Relaxed structures from a DFT study of interstitial O near the interface of amorphous Al2O3 on amorphous InGaZnO4

They can include metastable forms and reference structures, such as a clean host or a free molecule. Learned potentials proposed many of the starting structures, and made any amorphous part.

A periodic cell (Al52Ga20In20O159Zn20), relaxed in r2SCAN:
271
Lattice="11 0 0 0 11 0 0 0 25.6374" pbc="T T T"
O 7.589 9.483 0.223
O 0.286 9.92 0.242
Ga 8.298 3.749 0.307
In 2.573 3.954 0.484
O 5.713 7.184 0.647
Zn 6.942 0.248 0.682
Zn 3.558 0.54 0.679
Ga 5.697 5.3 1.072
O 8.97 5.332 1.068
In 3.585 7.517 1.08
O 1.397 7.721 1.123
In 9.424 9.098 1.061
O 5.857 3.228 1.172
In 10.949 6.15 1.15
O 3.843 5.388 1.306
O 3.075 2.207 1.621
O 9.082 2.666 1.606
Zn 10.985 2.893 1.639
O 3.355 9.807 1.583
O 0.403 0.973 1.744
Zn 1.48 9.644 1.841
O 0.921 4.481 2.157
O 5.817 0.283 2.334
O 9.644 7.535 2.525
O 8.806 10.592 2.487
Ga 5.812 2.109 2.567
O 6.401 5.558 2.857
Zn 8.445 5.812 2.925
Ga 10.379 0.306 3.106
O 4.311 7.706 3.083
Ga 2.839 2.023 3.417
Zn 8.851 2.869 3.51
O 0.404 9.722 3.482
In 4.295 9.89 3.477
O 1.072 6.736 3.681
O 7.167 2.075 3.819
O 4.592 2.681 3.862
Ga 1.338 4.893 3.936
Zn 4.991 4.691 3.957
Ga 10.736 7.975 3.961
O 2.895 0.352 4.121
O 9.339 4.559 4.235
In 7.41 10.923 4.167
O 1.628 3.02 4.327
Zn 2.89 7.131 4.278
In 6.039 7.331 4.293
O 6.05 9.393 4.443
O 10.103 1.464 4.503
O 3.204 5.197 4.525
O 7.931 6.931 5.007
Zn 1.606 10.166 5.017
O 2.984 8.841 5.132
Ga 5.679 2.407 5.489
O 6.153 4.213 5.517
O 8.79 10.104 5.548
Zn 0.069 2.973 5.592
O 0.821 4.922 5.85
O 10.671 8.138 5.755
O 6.536 0.871 5.924
In 8.256 5.018 5.932
O 5.037 6.831 6.112
In 2.754 4.041 6.311
O 4.066 2.314 6.514
In 9.809 0.555 6.596
In 8.688 8.272 6.631
Zn 0.291 6.547 6.718
O 0.864 10.735 6.72
O 9.649 2.663 6.977
In 3.875 8.298 6.956
Zn 2.679 0.914 7.063
O 1.437 2.537 7.105
O 9.402 6.311 7.344
O 4.117 10.399 7.336
Zn 5.601 5.403 7.357
O 1.754 7.671 7.614
In 6.312 10.836 7.683
O 7.388 4.506 7.77
O 6.995 8.822 7.803
Ga 0.807 9.277 7.893
O 3.937 4.51 7.972
O 8.375 0.418 8.19
In 8.005 2.614 8.413
O 5.983 1.896 8.515
Ga 4.329 2.721 8.463
O 10.1 8.983 8.548
In 0.225 3.086 8.713
Zn 8.507 5.606 8.971
O 3.246 1.209 9.078
O 4.173 8.338 9.074
Ga 3.827 10.236 9.242
O 10.883 1.083 9.258
O 5.889 6.12 9.255
O 1.919 9.769 9.362
O 9.483 3.948 9.533
Zn 2.237 7.592 9.596
In 6.283 8.156 9.657
O 5.623 10.456 9.877
Zn 1.529 0.564 10.015
O 1.659 3.884 9.989
In 9.26 0.082 10.087
Ga 9.979 7.937 10.126
O 8.296 7.099 10.22
O 4.546 3.4 10.325
Ga 4.698 5.277 10.345
O 7.883 1.851 10.412
O 0.469 6.924 10.393
Zn 5.982 1.461 10.502
O 3.19 6.381 10.77
Ga 2.883 2.994 11.117
O 9.742 9.386 11.279
In 9.135 3.144 11.507
O 2.179 1.376 11.609
In 1.216 5.305 11.588
O 3.432 9.332 11.82
O 9.512 1.058 11.972
O 5.43 5.901 12.018
Zn 7.521 6.373 11.992
Ga 4.237 7.488 11.976
O 5.94 8.444 11.96
Zn 5.098 10.317 12.246
O 5.249 1.222 12.252
O 10.96 3.591 12.277
O 2.852 4.175 12.508
O 8.127 4.639 12.464
O 10.416 0.59 12.997
Ga 1.194 1.277 13.11
Ga 9.841 9.029 13.111
O 8.345 7.79 13.238
Ga 2.372 9.116 13.346
Zn 4.376 4.827 13.426
O 0.588 8.335 13.439
O 3.279 7.339 13.513
O 0.589 5.608 13.614
Ga 5.994 1.977 13.715
Ga 6.729 8.454 13.799
O 7.846 2.16 13.891
O 5.908 3.791 13.995
Al 0.058 3.989 14.046
O 1.737 10.776 13.969
Al 7.776 4.039 14.093
O 6.284 10.202 14.071
O 0.998 2.518 14.37
Al 0.685 6.991 14.62
O 9.466 9.89 14.692
In 9.306 1.014 14.927
O 9.47 3.846 14.874
O 7.479 5.559 15.069
O 3.196 9.199 15.145
O 5.773 7.596 15.24
O 4.158 5.673 15.337
Al 3.685 7.479 15.332
O 5.326 1.425 15.401
O 10.26 7.208 15.619
O 2.003 6.757 15.728
Al 2.054 10.41 15.722
Al 6.187 10.904 15.691
O 3.093 3.395 15.846
Al 5.847 5.684 15.853
Al 8.7 6.457 16.031
Al 1.433 2.526 16.123
O 0.692 4.262 16.128
Al 2.475 5.045 16.1
Al 9.879 8.927 16.132
O 7.813 0.278 16.294
O 2.27 1.003 16.346
Al 4.614 2.743 16.429
O 8.229 8.181 16.408
O 0.528 9.646 16.377
O 10.554 1.873 16.505
Al 9.85 3.589 16.688
O 5.765 4.08 16.779
O 5.558 9.721 16.818
Al 6.55 8.192 16.957
O 8.942 5.144 17.221
O 8.092 2.799 17.259
O 3.977 7.636 17.314
O 6.628 6.366 17.41
Al 7.292 4.318 17.638
O 2.761 10.152 17.697
Al 7.889 1.154 17.823
O 2.544 5.208 17.873
Al 4.217 9.281 17.863
O 4.306 1.937 17.957
O 1.554 2.581 18.089
Al 1.012 9.577 18.096
Al 2.65 1.057 18.174
Al 2.752 6.867 18.361
O 10.331 3.51 18.519
O 10.192 9.087 18.531
Al 1.165 4.309 18.645
O 1.391 7.944 18.585
O 6.48 0.526 18.68
Al 10.894 1.787 18.66
O 6.765 8.492 18.737
O 0.888 0.201 18.836
O 9.332 0.807 18.775
O 0.126 5.748 18.891
Al 9.467 5.044 19.23
Al 7.215 6.776 19.168
Al 10.704 7.431 19.286
O 7.483 4.727 19.352
O 8.953 6.831 19.361
Al 5.118 1.504 19.5
O 4.563 9.332 19.648
Al 9.484 10.286 19.658
Al 6.389 9.958 19.812
O 3.342 0.874 19.912
O 3.472 6.736 19.973
O 1.879 4.248 20.356
O 5.962 6.38 20.37
O 0.452 1.909 20.46
O 5.998 2.792 20.467
O 8.003 10.172 20.525
Al 0.984 0.194 20.726
Al 6.165 4.614 20.797
Al 4.86 7.754 20.763
O 5.571 0.34 20.907
O 2.069 9.749 20.851
O 9.787 4.702 20.957
O 0.119 7.47 21.013
Al 3.763 10.448 20.971
Al 2.959 5.468 21.077
O 10.458 10.352 21.081
Al 1.305 2.997 21.484
O 6.215 8.771 21.476
O 4.387 4.56 21.64
Al 6.608 1.65 21.828
Al 0.071 5.777 21.829
Al 1.673 8.17 21.782
O 3.627 8.267 22.015
O 1.842 6.284 22.174
Al 7.602 9.612 22.153
O 8.274 2.333 22.25
O 7.198 4.848 22.308
Al 8.878 4.185 22.396
O 1.006 0.464 22.539
O 2.7 2.45 22.502
O 0.455 3.978 22.646
O 3.869 10.927 22.777
Al 4.151 3.359 22.919
Al 10.616 10.238 22.876
O 7.003 0.101 23.024
O 9.073 9.075 22.999
O 5.618 2.389 23.133
O 9.8 5.936 23.104
Al 2.473 0.853 23.316
O 0.777 8.858 23.28
O 5.035 6.445 23.583
Al 4.159 7.917 23.641
Al 6.586 5.761 23.708
Al 5.358 10.834 23.75
Al 9.289 7.46 23.771
Al 8.707 1.714 23.874
O 10.005 0.529 24.19
O 9.317 3.537 24.201
O 7.588 7.166 24.193
Al 0.1 3.941 24.336
O 5.376 9.127 24.257
O 4.066 3.48 24.683
O 2.842 8.053 24.767
O 2.149 0.539 24.975
Al 5.72 2.648 25.024
Al 1.057 8.401 25.016
O 6.694 4.605 25.09
O 5.202 0.816 25.233
O 7.508 1.952 25.182
O 1.002 5.16 25.203
O 10.274 7.673 25.233
Al 6.574 8.225 25.206
O 0.585 2.582 25.346
Al 0.445 0.75 25.511

A periodic cell (Al52Ga20In20O159Zn20), relaxed in r2SCAN:
271
Lattice="11 0 0 0 11 0 0 0 25.6374" pbc="T T T"
O 7.585 9.483 0.224
O 0.274 9.915 0.243
Ga 8.294 3.748 0.315
In 2.571 3.956 0.5
Zn 6.925 0.246 0.663
Zn 3.54 0.538 0.669
O 5.709 7.192 0.65
Ga 5.7 5.309 1.078
O 8.976 5.325 1.08
In 3.582 7.52 1.081
O 1.392 7.718 1.121
In 9.417 9.086 1.07
O 5.855 3.223 1.175
In 10.954 6.14 1.151
O 3.845 5.393 1.311
O 3.082 2.201 1.625
O 9.079 2.659 1.609
Zn 10.986 2.887 1.643
O 3.358 9.805 1.582
O 0.405 0.965 1.744
Zn 1.482 9.641 1.833
O 0.936 4.471 2.163
O 5.833 0.277 2.333
O 9.669 7.525 2.533
O 8.828 10.573 2.506
Ga 5.83 2.101 2.568
O 6.421 5.559 2.854
Zn 8.468 5.801 2.947
Ga 10.402 0.29 3.118
O 4.343 7.706 3.08
Ga 2.874 2.019 3.425
Zn 8.878 2.86 3.52
O 0.435 9.713 3.494
In 4.322 9.883 3.469
O 1.111 6.722 3.682
O 7.185 2.066 3.823
O 4.625 2.677 3.876
Ga 1.373 4.881 3.949
Zn 5.03 4.688 3.966
Ga 10.773 7.96 3.962
O 2.939 0.351 4.136
O 9.377 4.545 4.245
In 7.443 10.915 4.181
O 1.66 3.012 4.331
Zn 2.928 7.119 4.279
In 6.076 7.33 4.297
O 10.132 1.459 4.509
O 3.243 5.184 4.537
O 6.074 9.396 4.457
O 7.966 6.907 5.013
Zn 1.648 10.162 5.021
O 3.019 8.831 5.13
Ga 5.754 2.415 5.49
O 6.213 4.223 5.512
Zn 0.14 2.959 5.618
O 8.829 10.089 5.551
O 10.7 8.107 5.757
O 0.88 4.915 5.872
O 6.636 0.9 5.964
In 8.313 4.995 5.959
O 5.078 6.817 6.11
In 2.827 4.044 6.343
In 9.857 0.551 6.582
O 4.176 2.324 6.559
In 8.733 8.248 6.629
Zn 0.332 6.535 6.74
O 0.907 10.734 6.715
In 3.922 8.292 6.948
O 9.734 2.669 7.004
Zn 2.771 0.924 7.069
O 1.524 2.538 7.125
O 4.191 10.39 7.315
Zn 5.668 5.394 7.356
O 9.441 6.285 7.381
O 1.792 7.676 7.615
In 6.398 10.815 7.683
O 7.437 4.439 7.785
O 7.061 8.801 7.798
Ga 0.863 9.292 7.906
O 4.014 4.509 8.001
O 8.463 0.421 8.201
In 8.102 2.562 8.484
Ga 4.44 2.721 8.52
O 6.097 1.884 8.641
O 10.159 8.998 8.571
In 0.27 3.091 8.723
Zn 8.512 5.556 9.006
O 3.356 1.191 9.069
O 4.221 8.322 9.062
O 0.002 1.078 9.237
O 5.966 6.127 9.247
Ga 3.895 10.22 9.221
O 1.984 9.783 9.359
O 9.473 3.86 9.604
Zn 2.283 7.584 9.585
In 6.34 8.163 9.668
O 5.715 10.395 9.824
Zn 1.657 0.597 10.026
O 1.662 3.919 10.018
In 9.447 0.006 10.07
Ga 10.011 7.912 10.136
O 8.337 7.069 10.229
Ga 4.752 5.312 10.332
O 4.579 3.451 10.356
O 0.515 6.924 10.387
Zn 6.147 1.278 10.541
O 8.092 1.601 10.586
O 3.233 6.389 10.766
Ga 2.926 3.071 11.137
O 9.713 9.338 11.271
O 2.316 1.424 11.616
In 9.168 3.039 11.615
In 1.203 5.337 11.63
O 3.428 9.348 11.806
O 10.484 0.959 11.979
O 5.461 5.922 12.027
Zn 7.592 6.401 12.021
Ga 4.256 7.5 11.977
O 5.938 8.467 11.982
O 5.305 1.198 12.235
O 10.952 3.648 12.316
O 8.139 4.632 12.438
Zn 5.047 10.312 12.361
O 2.821 4.207 12.563
Ga 1.119 1.31 12.966
O 9.844 0.215 13.063
Ga 9.81 9.191 13.185
O 8.352 7.842 13.272
Ga 2.31 9.108 13.286
Zn 4.39 4.855 13.406
O 3.252 7.354 13.489
O 0.532 8.367 13.457
O 0.532 5.645 13.639
Ga 6.027 1.984 13.69
O 7.898 2.187 13.78
Ga 6.724 8.457 13.82
O 1.616 10.789 13.844
O 5.909 3.791 13.981
Al 0.022 4.017 14.113
Al 7.754 4.078 14.073
O 6.246 10.2 14.094
O 0.749 2.374 14.358
Al 0.624 7.034 14.644
O 9.404 3.892 14.912
O 9.395 9.852 14.895
In 9.27 0.996 14.988
O 7.433 5.59 15.06
O 3.143 9.245 15.086
O 5.725 7.607 15.248
O 4.117 5.684 15.316
Al 3.639 7.511 15.309
O 5.292 1.442 15.353
Al 1.957 10.442 15.589
O 1.975 6.778 15.714
O 10.251 7.204 15.715
Al 6.127 10.918 15.7
O 3.037 3.377 15.78
Al 5.799 5.701 15.847
O 0.672 4.25 16.011
Al 2.442 5.048 16.047
Al 8.677 6.457 16.022
Al 1.371 2.508 16.08
O 7.722 0.357 16.304
O 2.214 0.987 16.305
Al 9.855 8.905 16.315
Al 4.569 2.749 16.385
O 0.553 9.63 16.36
O 8.175 8.133 16.463
O 10.488 1.888 16.558
Al 9.748 3.587 16.713
O 5.713 4.082 16.752
O 5.525 9.725 16.825
Al 6.495 8.177 16.966
O 8.884 5.162 17.24
O 8.031 2.837 17.301
O 3.924 7.664 17.296
O 6.539 6.342 17.439
Al 7.215 4.364 17.651
Al 7.826 1.187 17.846
O 2.489 5.206 17.829
O 2.77 10.199 17.751
O 4.275 1.944 17.922
Al 4.194 9.294 17.879
Al 2.628 1.066 18.142
O 1.521 2.586 18.05
Al 1.052 9.601 18.059
Al 2.706 6.867 18.33
O 10.127 9.092 18.413
O 10.308 3.532 18.512
Al 10.853 1.792 18.627
Al 1.139 4.306 18.649
O 1.355 7.964 18.579
O 6.428 0.532 18.691
O 6.703 8.486 18.747
O 0.832 0.199 18.818
O 9.281 0.821 18.773
O 0.102 5.757 18.883
Al 9.432 5.062 19.222
Al 7.177 6.781 19.183
Al 10.678 7.44 19.264
O 7.443 4.754 19.369
O 8.923 6.853 19.363
Al 5.076 1.526 19.491
Al 9.457 10.284 19.618
O 4.532 9.345 19.664
Al 6.352 9.965 19.821
O 3.307 0.915 19.904
O 3.439 6.733 19.942
O 1.864 4.24 20.343
O 0.426 1.916 20.434
O 5.929 6.393 20.397
O 5.967 2.807 20.461
O 7.982 10.16 20.504
Al 0.954 0.199 20.701
Al 6.135 4.627 20.813
Al 4.823 7.766 20.758
O 2.056 9.764 20.846
O 5.534 0.36 20.909
O 9.758 4.715 20.946
O 0.093 7.491 20.991
O 10.439 10.33 21.043
Al 3.737 10.489 20.957
Al 2.933 5.474 21.063
Al 1.278 2.994 21.474
O 6.18 8.79 21.481
O 4.356 4.569 21.646
Al 6.582 1.663 21.825
Al 0.038 5.791 21.811
Al 1.653 8.177 21.77
O 3.591 8.232 22.018
Al 7.583 9.616 22.142
O 8.253 2.339 22.246
O 1.802 6.281 22.152
O 7.179 4.85 22.316
Al 8.864 4.192 22.395
O 0.972 0.472 22.515
O 2.671 2.454 22.505
O 0.418 3.971 22.634
O 3.84 10.926 22.77
Al 4.123 3.366 22.926
Al 10.593 10.235 22.854
O 6.982 0.106 23.011
O 9.055 9.079 22.986
O 5.596 2.4 23.131
O 9.777 5.946 23.093
Al 2.439 0.85 23.305
O 0.758 8.863 23.271
O 5.019 6.439 23.606
Al 4.143 7.911 23.641
Al 6.574 5.763 23.718
Al 5.335 10.832 23.737
Al 9.274 7.467 23.768
Al 8.694 1.718 23.868
O 9.987 0.524 24.179
O 9.303 3.54 24.201
O 7.575 7.173 24.192
Al 0.091 3.93 24.331
O 5.359 9.129 24.253
O 4.052 3.48 24.69
O 2.826 8.057 24.767
O 2.128 0.53 24.965
Al 5.706 2.648 25.026
Al 1.043 8.402 25.011
O 6.691 4.611 25.101
O 5.186 0.813 25.223
O 7.495 1.951 25.178
O 0.997 5.147 25.2
O 10.265 7.67 25.229
Al 6.562 8.232 25.204
O 0.565 2.571 25.344
Al 0.426 0.742 25.51

A periodic cell (Al52Ga20In20O159Zn20), relaxed in r2SCAN:
271
Lattice="11 0 0 0 11 0 0 0 25.6374" pbc="T T T"
O 7.574 9.477 0.209
O 0.28 9.909 0.228
Ga 8.306 3.759 0.304
In 2.572 3.947 0.484
Zn 6.947 0.247 0.679
Zn 3.547 0.544 0.678
O 5.707 7.185 0.665
In 9.411 9.086 1.038
Ga 5.687 5.295 1.072
O 8.96 5.34 1.09
In 3.572 7.511 1.083
O 1.385 7.717 1.131
O 5.832 3.224 1.17
In 10.943 6.141 1.165
O 3.834 5.384 1.305
O 3.057 2.203 1.639
O 9.097 2.674 1.594
Zn 0.003 2.887 1.631
O 3.34 9.814 1.592
O 0.404 0.961 1.722
Zn 1.463 9.644 1.838
O 0.926 4.478 2.179
O 5.815 0.289 2.342
O 8.788 10.604 2.434
O 9.634 7.549 2.532
Ga 5.806 2.12 2.576
O 6.383 5.547 2.862
Zn 8.438 5.824 2.95
Ga 10.359 0.301 3.068
O 4.265 7.698 3.092
Ga 2.825 2.031 3.438
Zn 8.858 2.895 3.493
O 0.396 9.735 3.495
In 4.258 9.883 3.494
O 1.043 6.733 3.709
O 7.18 2.088 3.805
O 4.583 2.682 3.878
Zn 4.979 4.686 3.975
Ga 1.339 4.891 3.966
Ga 10.721 7.993 3.969
O 2.879 0.361 4.147
In 7.353 10.918 4.097
O 9.353 4.569 4.252
Zn 2.857 7.136 4.298
In 6.002 7.305 4.279
O 1.627 3.028 4.372
O 6.026 9.363 4.424
O 10.119 1.485 4.452
O 3.203 5.205 4.564
O 7.901 6.89 4.992
Zn 1.584 10.195 5.054
O 2.95 8.849 5.15
O 8.751 10.086 5.446
Ga 5.661 2.422 5.509
O 6.161 4.216 5.528
Zn 0.1 3.015 5.655
O 10.62 8.152 5.769
O 6.447 0.836 5.863
O 0.846 4.952 5.898
In 8.264 4.984 5.958
O 5.044 6.851 6.136
In 9.752 0.599 6.424
In 2.771 4.081 6.39
In 8.611 8.255 6.548
O 4.083 2.354 6.582
Zn 0.266 6.575 6.74
O 0.793 10.764 6.745
O 9.659 2.7 6.96
In 3.865 8.315 6.966
Zn 2.693 0.956 7.121
O 1.449 2.557 7.179
O 4.097 10.422 7.332
Zn 5.631 5.452 7.405
O 9.381 6.346 7.382
O 1.711 7.718 7.637
In 6.298 10.852 7.651
O 7.392 4.497 7.796
O 7.043 8.856 7.824
Ga 0.793 9.332 7.947
O 8.372 0.501 8.021
O 3.984 4.542 8.034
In 8.052 2.626 8.486
Ga 4.376 2.741 8.544
O 6.037 1.904 8.585
O 10.122 9.099 8.744
In 0.238 3.082 8.81
Zn 8.537 5.539 9.016
O 3.286 1.21 9.127
O 4.195 8.352 9.07
Ga 3.852 10.244 9.247
O 5.926 6.173 9.294
O 1.941 9.796 9.381
O 10.889 1.137 9.537
O 9.46 3.861 9.615
Zn 2.281 7.607 9.595
In 6.363 8.213 9.722
O 5.668 10.437 9.832
In 9.236 10.994 9.851
O 1.709 3.886 10.021
Zn 1.591 0.548 10.12
Ga 9.999 7.827 10.139
Ga 4.719 5.292 10.35
O 8.343 7.016 10.266
O 4.561 3.421 10.376
O 0.529 6.914 10.399
Zn 6.083 1.341 10.537
O 8.016 1.659 10.497
O 3.216 6.395 10.776
Ga 2.903 2.985 11.189
O 8.436 9.666 11.193
O 9.829 9.183 11.511
In 1.241 5.313 11.627
O 2.172 1.391 11.704
In 9.204 2.842 11.719
O 3.403 9.336 11.829
O 5.451 5.901 12.039
Zn 7.526 6.241 11.992
Ga 4.233 7.487 11.988
O 5.899 8.453 11.975
O 5.219 1.217 12.232
O 10.961 3.687 12.261
Zn 5.044 10.316 12.345
O 8.131 4.507 12.42
O 2.864 4.206 12.538
O 10.12 1.063 12.779
Ga 0.941 1.252 13.051
O 8.291 7.657 13.331
Ga 2.322 9.097 13.332
Zn 4.37 4.866 13.446
Ga 9.804 8.779 13.36
O 3.277 7.332 13.528
O 0.593 8.232 13.478
Ga 5.939 2.006 13.691
O 0.646 5.587 13.694
O 7.792 2.154 13.785
Ga 6.684 8.42 13.779
O 1.551 10.732 13.898
O 5.881 3.809 14.033
Al 0.07 3.974 14.051
Al 7.762 4.024 14.075
O 6.261 10.174 14.064
O 1.008 2.506 14.349
Al 0.701 6.953 14.717
In 9.314 1.021 14.794
O 9.522 9.888 14.759
O 9.46 3.799 14.855
O 7.477 5.537 15.067
O 3.165 9.232 15.109
O 5.745 7.583 15.237
Al 3.688 7.501 15.342
O 5.315 1.419 15.375
O 4.144 5.675 15.354
Al 1.983 10.434 15.625
O 10.246 7.232 15.659
Al 6.192 10.906 15.669
O 3.091 3.381 15.844
Al 5.839 5.658 15.842
O 2.023 6.771 15.809
Al 8.675 6.467 16.036
Al 1.425 2.505 16.096
O 0.694 4.251 16.148
Al 2.489 5.029 16.109
O 7.82 0.309 16.23
O 2.271 0.98 16.319
Al 9.873 8.956 16.287
Al 4.615 2.734 16.413
O 8.201 8.189 16.406
O 0.565 9.629 16.38
O 10.551 1.853 16.484
Al 9.838 3.56 16.675
O 5.757 4.069 16.786
O 5.563 9.727 16.803
Al 6.524 8.181 16.946
O 8.942 5.135 17.207
O 8.089 2.801 17.25
O 3.989 7.66 17.314
O 6.627 6.354 17.396
Al 7.289 4.316 17.629
O 2.793 10.174 17.749
Al 7.898 1.146 17.779
O 4.318 1.921 17.938
O 2.561 5.192 17.882
Al 4.239 9.3 17.872
O 1.558 2.555 18.076
Al 1.075 9.583 18.077
Al 2.668 1.049 18.154
Al 2.75 6.867 18.336
O 10.154 9.075 18.419
O 10.33 3.494 18.508
Al 10.894 1.77 18.633
Al 1.161 4.292 18.616
O 1.385 7.945 18.582
O 6.494 0.519 18.66
O 9.328 0.792 18.747
O 6.746 8.48 18.728
O 0.868 0.178 18.833
O 0.126 5.739 18.861
Al 9.467 5.035 19.205
Al 7.211 6.767 19.158
O 7.48 4.732 19.343
O 8.953 6.831 19.335
Al 10.705 7.418 19.252
Al 5.133 1.505 19.483
Al 9.489 10.27 19.618
O 4.574 9.338 19.658
Al 6.397 9.956 19.803
O 3.35 0.892 19.908
O 3.467 6.74 19.956
O 1.866 4.239 20.34
O 0.445 1.894 20.448
O 5.959 6.378 20.367
O 6.001 2.795 20.46
O 8.015 10.148 20.507
Al 0.982 0.182 20.711
Al 6.162 4.614 20.792
Al 4.857 7.754 20.758
O 2.085 9.748 20.846
O 5.586 0.345 20.893
O 9.78 4.705 20.936
O 0.117 7.47 20.982
O 10.466 10.311 21.047
Al 3.77 10.468 20.955
Al 2.951 5.462 21.052
Al 1.292 2.991 21.468
O 6.215 8.768 21.479
O 4.378 4.56 21.633
Al 6.606 1.653 21.825
Al 0.063 5.777 21.804
Al 1.676 8.161 21.765
O 3.621 8.233 22.018
Al 7.603 9.609 22.142
O 1.829 6.271 22.153
O 8.274 2.333 22.25
O 7.197 4.844 22.305
Al 8.883 4.186 22.386
O 0.997 0.446 22.526
O 2.686 2.445 22.496
O 0.434 3.966 22.634
O 3.872 10.926 22.764
Al 4.14 3.356 22.912
Al 10.613 10.219 22.854
O 7 0.096 23.017
O 9.072 9.069 22.991
O 5.613 2.391 23.128
O 9.793 5.935 23.084
Al 2.466 0.843 23.301
O 0.772 8.839 23.267
O 5.031 6.429 23.613
Al 4.149 7.898 23.643
Al 6.586 5.75 23.709
Al 5.355 10.822 23.747
Al 9.283 7.453 23.763
Al 8.704 1.713 23.873
O 10.001 0.523 24.177
O 9.314 3.54 24.204
O 7.585 7.158 24.194
Al 0.1 3.934 24.328
O 5.36 9.116 24.257
O 4.058 3.471 24.679
O 2.831 8.039 24.77
O 2.148 0.528 24.962
Al 5.713 2.64 25.021
Al 1.048 8.388 25.009
O 6.697 4.601 25.097
O 5.197 0.807 25.232
O 7.504 1.949 25.183
O 0.991 5.151 25.212
O 10.269 7.658 25.227
Al 6.56 8.213 25.203
O 0.59 2.574 25.334
Al 0.441 0.74 25.491
